Relaxed point defects in LaAl3O6 (C2/c)

Each is one defect in a periodic cell, named by the atoms that it adds and removes. Nearby atoms may have rearranged, and its site needn't be the most stable one. Unless it was free, the lattice is the bulk crystal's, which may come from another functional.

N in place of one O atom (Al24La8NO47, charge -1), loosely relaxed in r2SCAN:
80
Lattice="-10.7852 0 0.0191 -3.0136 8.8872 5.4528 3.0136 8.8872 -5.4528" pbc="T T T"
O -7.129 8.152 -4.463
Al -0.71 8.419 -4.475
Al 2.229 7.207 -4.121
La -8.313 10.639 -3.949
O 0.844 8.17 -3.685
Al -5.569 8.325 -3.668
O -1.871 8.35 -3.09
O 0.499 11.379 -2.862
N -7.061 12.539 -2.946
O -4.909 6.965 -2.805
O -8.222 6.363 -2.639
O -2.96 10.853 -2.566
O -0.576 5.052 -2.402
O -6.01 9.473 -2.372
Al -7.604 4.979 -1.775
Al -7.598 13.828 -1.752
O -3.248 5.134 -1.711
O -8.667 9.543 -1.659
Al -2.272 9.466 -1.748
O -3.271 14.056 -1.715
La -4.937 11.802 -1.555
La -4.645 2.765 -1.376
Al 0.747 10.584 -1.367
Al -4.633 6.128 -1.328
La -10.002 7.237 -1.346
Al -4.629 15.083 -1.31
Al -1.659 4.959 -0.955
O -6.038 5.153 -0.973
O -0.679 9.652 -0.985
Al -1.686 13.855 -0.951
Al -7.082 9.357 -0.911
O -6.06 14.163 -0.906
O -3.379 0.631 -0.38
O -8.756 5.143 -0.38
O -3.339 9.463 -0.319
O -8.744 13.98 -0.319
O -1.046 6.385 -0.154
O -1.078 15.294 -0.161
O -6.406 1.871 -0.088
O -6.456 10.736 -0.069
O -9.649 2.58 0.04
O -9.741 11.414 0.129
O -4.35 6.932 0.162
O -4.317 15.875 0.175
O -1.987 3.841 0.38
O -7.459 8.194 0.379
O -1.986 12.745 0.401
O -7.476 17.13 0.355
Al -9.085 3.968 0.946
O -4.756 12.625 0.926
O -4.683 3.67 0.962
O -10.159 8.171 1.004
Al -3.724 8.344 0.983
Al -9.098 12.803 0.969
La -0.783 10.543 1.339
Al -6.102 2.739 1.363
La -6.162 6.076 1.39
Al -0.762 7.165 1.351
Al -6.107 11.61 1.363
La -6.104 14.976 1.404
O -7.431 3.843 1.594
O -7.517 12.594 1.737
Al -3.195 12.793 1.734
Al -3.134 3.897 1.772
O -2.153 8.136 1.765
Al -8.589 8.354 1.792
O -4.843 8.271 2.403
O -10.214 12.693 2.398
O -2.601 11.377 2.572
O -7.94 6.991 2.653
O -11.257 6.326 2.839
O -5.806 10.831 2.865
O -3.571 5.027 3.087
O -8.968 9.519 3.084
Al -5.204 9.424 3.717
O -11.658 9.594 3.708
La -13.02 7.221 4.119
Al -2.271 10.588 4.064
Al -10.094 9.402 4.508
O -3.645 9.618 4.515

N in place of one O atom (Al24La8NO47, charge +1, atomic moments summing to 1.4 μB), loosely relaxed in r2SCAN:
80
Lattice="-10.7852 0 0.0191 -3.0136 8.8872 5.4528 3.0136 8.8872 -5.4528" pbc="T T T"
O -7.155 8.169 -4.475
Al -0.688 8.323 -4.495
La 2.006 10.362 -4.245
Al -8.507 7.13 -4.072
O 0.876 8.116 -3.696
Al -5.565 8.356 -3.687
O -1.801 8.219 -3.073
O -4.93 6.953 -2.848
O 0.455 11.432 -2.838
O -8.195 6.335 -2.598
O -2.757 10.784 -2.613
O -0.554 5.105 -2.37
O -5.886 9.497 -2.355
Al -7.567 4.946 -1.776
Al -2.151 9.384 -1.774
O -8.615 9.627 -1.783
O -3.241 5.157 -1.711
O -3.286 13.997 -1.736
Al -7.719 14.023 -1.526
La -4.692 2.828 -1.382
Al -4.638 6.155 -1.361
Al -4.671 15.008 -1.375
La -9.975 7.25 -1.315
Al -9.999 10.604 -1.349
La -4.485 11.611 -1.261
O -6.013 5.149 -0.974
Al -7.048 9.426 -0.979
O -0.587 9.581 -0.985
Al -1.703 13.839 -0.961
Al -1.661 4.981 -0.936
O -6.083 14.055 -0.94
O -8.698 5.023 -0.395
O -3.301 9.52 -0.366
O -3.21 0.64 -0.277
O -8.861 14.075 -0.211
O -6.453 1.932 -0.118
O -1.008 6.367 -0.101
O -6.426 10.836 -0.145
O -1.111 15.248 -0.124
O -4.337 6.977 0.113
O -9.722 11.439 0.125
O -4.349 15.873 0.071
O -9.85 2.478 0.214
O -7.456 8.28 0.34
O -2.074 12.68 0.343
O -2.03 3.833 0.387
O -7.419 17.143 0.381
Al -9.036 3.865 0.851
Al -3.71 8.371 0.934
O -4.766 3.734 0.984
O -10.134 8.183 1.032
O -4.747 12.609 1.025
Al -9.133 12.822 1.01
Al -6.136 2.712 1.378
La -6.1 6.079 1.387
Al -11.534 7.207 1.391
La -11.531 10.537 1.389
Al -6.165 11.637 1.353
La -6.078 15.009 1.432
O -2.14 8.207 1.72
O -7.538 12.647 1.736
O -7.579 3.636 1.79
Al -3.196 3.935 1.774
Al -8.549 8.366 1.785
Al -3.171 12.825 1.794
N -10.263 4.109 2.359
O -4.835 8.226 2.363
O -10.218 12.636 2.427
O -7.94 6.934 2.586
O -2.504 11.462 2.645
O -5.925 10.766 2.82
O -11.304 6.399 2.897
O -3.601 5.097 3.066
O -8.914 9.493 3.122
Al -5.243 9.399 3.639
O -11.639 9.617 3.743
La -2.404 7.301 4.036
Al -13.024 10.605 4.123
O -3.64 9.582 4.365
Al -10.067 9.393 4.52

N in place of one O atom (Al24La8NO47, charge +3), loosely relaxed in r2SCAN:
80
Lattice="-10.7852 0 0.0191 -3.0136 8.8872 5.4528 3.0136 8.8872 -5.4528" pbc="T T T"
O -7.19 8.099 -4.587
Al -0.657 8.393 -4.482
La 2.098 10.164 -4.2
Al 2.246 7.084 -4.103
Al -5.607 8.088 -3.763
O 0.87 8.096 -3.601
O -1.845 8.412 -3.13
Al -0.937 12.318 -3.084
O -4.732 6.827 -2.91
O 0.495 11.415 -2.901
O -8.06 6.396 -2.604
O -2.375 11.131 -2.553
O -0.528 5.249 -2.536
O -5.877 9.283 -2.45
O -0.939 13.836 -2.248
Al -7.471 4.986 -1.815
Al -2.038 9.507 -1.77
O -8.538 9.663 -1.747
O -3.523 13.921 -1.638
O -3.089 5.089 -1.468
La -4.82 2.742 -1.432
Al -4.534 6.108 -1.35
Al -9.886 10.696 -1.346
Al -4.797 15.079 -1.346
La -9.735 7.402 -1.184
La -4.481 11.647 -1.208
O -5.928 5.122 -0.996
Al -1.407 5.125 -1.008
Al -6.95 9.349 -1.023
O -0.483 9.66 -0.975
Al -1.973 13.859 -0.814
O -6.242 14.272 -0.761
Al -7.786 15.065 -0.829
O -3.277 9.605 -0.46
O -8.58 5.065 -0.439
O -3.145 0.708 -0.232
O -0.815 6.415 -0.051
O -6.324 10.726 -0.139
O -1.372 15.294 -0.097
O -6.496 1.622 0.04
O -7.523 16.708 0.047
O -4.421 7.082 0.056
O -9.679 11.596 0.087
O -9.121 14.41 0.057
O -4.332 15.97 0.054
O -9.649 2.334 0.21
O -1.103 3.727 0.156
O -7.495 8.216 0.282
O -2.146 12.601 0.376
Al -8.976 3.873 0.7
O -4.871 3.667 0.9
Al -3.722 8.446 0.851
N -10.878 3.612 0.999
Al -9.124 12.955 1.025
O -10.127 8.292 1.123
O -4.76 12.566 1.064
Al -6.214 11.611 1.339
Al -6.249 2.642 1.364
La -6.106 6.096 1.365
La -11.452 10.608 1.377
Al -11.5 7.269 1.476
O -2.173 8.228 1.638
La -5.745 14.921 1.626
O -7.517 12.697 1.719
O -7.684 3.547 1.818
Al -8.508 8.385 1.792
Al -3.174 12.783 1.823
O -4.826 8.237 2.358
O -10.172 12.606 2.464
O -7.961 6.916 2.555
O -2.468 11.517 2.733
O -6.011 10.746 2.813
O -11.393 6.498 3.029
O -8.833 9.477 3.16
Al -5.264 9.433 3.646
O -11.589 9.599 3.666
La -2.776 7.205 3.842
Al -12.993 10.503 4.089
O -3.639 9.565 4.33
Al -10.072 9.238 4.451

N in place of one O atom (Al24La8NO47, atomic moments summing to 0.6 μB), loosely relaxed in r2SCAN:
80
Lattice="-10.7852 0 0.0191 -3.0136 8.8872 5.4528 3.0136 8.8872 -5.4528" pbc="T T T"
O -7.136 8.174 -4.455
Al -0.692 8.358 -4.492
Al -8.522 7.176 -4.07
La 2.247 10.514 -4.114
O 0.867 8.15 -3.691
Al -5.56 8.364 -3.671
O -1.825 8.242 -3.078
N -7.33 12.695 -3.068
O 0.415 11.37 -2.874
O -4.931 6.966 -2.835
O -8.212 6.355 -2.597
O -2.81 10.795 -2.608
O -0.528 5.066 -2.356
O -5.929 9.514 -2.359
Al -7.59 4.958 -1.764
Al -2.187 9.397 -1.773
O -3.233 5.164 -1.728
O -8.634 9.604 -1.723
Al -7.645 13.915 -1.685
O -3.256 14.031 -1.74
La -4.646 2.797 -1.36
Al -4.633 6.146 -1.358
Al 0.759 10.599 -1.381
Al -4.648 15.025 -1.361
La -9.991 7.246 -1.319
La -4.557 11.65 -1.297
O -6.017 5.146 -0.985
O -0.622 9.593 -0.978
Al -1.681 13.852 -0.956
O -6.043 14.048 -0.955
Al -1.66 4.975 -0.943
Al -7.058 9.421 -0.947
O -3.326 9.517 -0.359
O -3.313 0.631 -0.336
O -8.696 5.08 -0.345
O -8.758 14.04 -0.271
O -6.447 1.934 -0.117
O -1.022 6.37 -0.112
O -6.409 10.804 -0.103
O -1.072 15.252 -0.115
O -9.734 2.52 0.092
O -4.355 6.975 0.119
O -9.744 11.451 0.105
O -4.345 15.863 0.108
O -2.069 12.694 0.343
O -2.04 3.835 0.378
O -7.455 8.264 0.358
O -7.436 17.162 0.378
Al -9.105 3.913 0.93
O -4.769 3.735 0.99
O -10.142 8.191 1.023
Al -3.723 8.369 0.951
O -4.753 12.629 1.011
Al -9.12 12.83 0.979
Al -6.156 2.731 1.376
La -6.146 6.084 1.364
Al -11.537 7.198 1.389
La -11.53 10.54 1.376
Al -6.148 11.637 1.376
La -6.137 14.995 1.381
O -2.151 8.185 1.727
O -7.544 12.619 1.75
O -7.57 3.686 1.785
Al -3.192 3.909 1.776
Al -8.562 8.37 1.791
Al -3.175 12.81 1.781
O -4.849 8.252 2.372
O -10.238 12.682 2.394
O -7.942 6.959 2.61
O -2.551 11.398 2.585
O -11.273 6.404 2.888
O -5.86 10.803 2.85
O -3.565 5.062 3.085
O -8.93 9.514 3.107
Al -5.228 9.407 3.68
O -11.641 9.589 3.71
La -2.305 7.263 4.08
Al -2.251 10.578 4.061
O -3.64 9.583 4.435
Al -10.076 9.41 4.511

N in place of one O atom (Al24La8NO47, charge +2, atomic moments summing to 0.7 μB), loosely relaxed in r2SCAN:
80
Lattice="-10.7852 0 0.0191 -3.0136 8.8872 5.4528 3.0136 8.8872 -5.4528" pbc="T T T"
O -7.16 8.097 -4.575
Al -0.623 8.451 -4.496
La 2.221 10.321 -4.21
Al 2.25 7.134 -4.1
Al -5.58 8.108 -3.768
O 0.893 8.165 -3.614
O -1.825 8.425 -3.14
Al -0.966 12.317 -3.09
O -4.694 6.845 -2.915
O 0.435 11.367 -2.93
O -8.117 6.369 -2.613
O -2.411 11.125 -2.567
O -0.543 5.196 -2.498
O -5.859 9.284 -2.431
O -0.924 13.815 -2.222
Al -7.521 4.952 -1.822
Al -2.048 9.512 -1.777
O -8.531 9.678 -1.745
O -3.516 13.935 -1.634
O -3.096 5.071 -1.455
La -4.779 2.734 -1.417
Al -4.545 6.089 -1.363
Al -9.9 10.688 -1.376
Al -4.779 15.101 -1.327
La -9.775 7.379 -1.209
La -4.492 11.668 -1.229
O -5.953 5.114 -1.044
Al -6.955 9.348 -1.02
O -0.494 9.654 -0.978
Al -1.409 5.054 -0.936
Al -1.968 13.869 -0.8
Al -7.77 15.08 -0.811
O -6.221 14.302 -0.725
O -3.284 9.591 -0.463
O -8.599 5.003 -0.427
O -3.163 0.752 -0.275
O -0.854 6.445 -0.083
O -6.32 10.72 -0.131
O -1.362 15.302 -0.081
O -6.448 1.612 0.022
O -4.476 7.072 0.042
O -7.508 16.732 0.047
O -9.695 11.605 0.051
O -9.103 14.41 0.064
O -4.291 15.999 0.062
O -9.484 2.188 0.17
O -1.072 3.743 0.245
O -7.5 8.204 0.279
O -2.154 12.604 0.381
Al -9.098 3.796 0.707
Al -3.743 8.42 0.842
O -4.919 3.699 0.908
Al -9.138 12.947 1.018
O -10.129 8.269 1.106
O -4.758 12.576 1.051
Al -6.298 2.654 1.347
N -10.913 3.872 1.301
La -6.188 6.059 1.32
Al -6.21 11.624 1.336
La -11.459 10.6 1.361
Al -11.502 7.243 1.475
O -2.199 8.17 1.62
O -7.537 12.674 1.723
La -5.68 14.941 1.651
O -7.727 3.545 1.823
Al -8.517 8.385 1.784
Al -3.177 12.751 1.839
O -4.836 8.242 2.35
O -10.211 12.595 2.433
O -7.963 6.936 2.575
O -2.469 11.46 2.714
O -5.96 10.775 2.809
O -11.379 6.518 3.049
O -8.819 9.499 3.133
Al -5.231 9.448 3.641
O -11.563 9.526 3.562
La -2.773 7.199 3.842
Al -12.93 10.462 4.087
O -3.609 9.538 4.328
Al -10.069 9.252 4.423
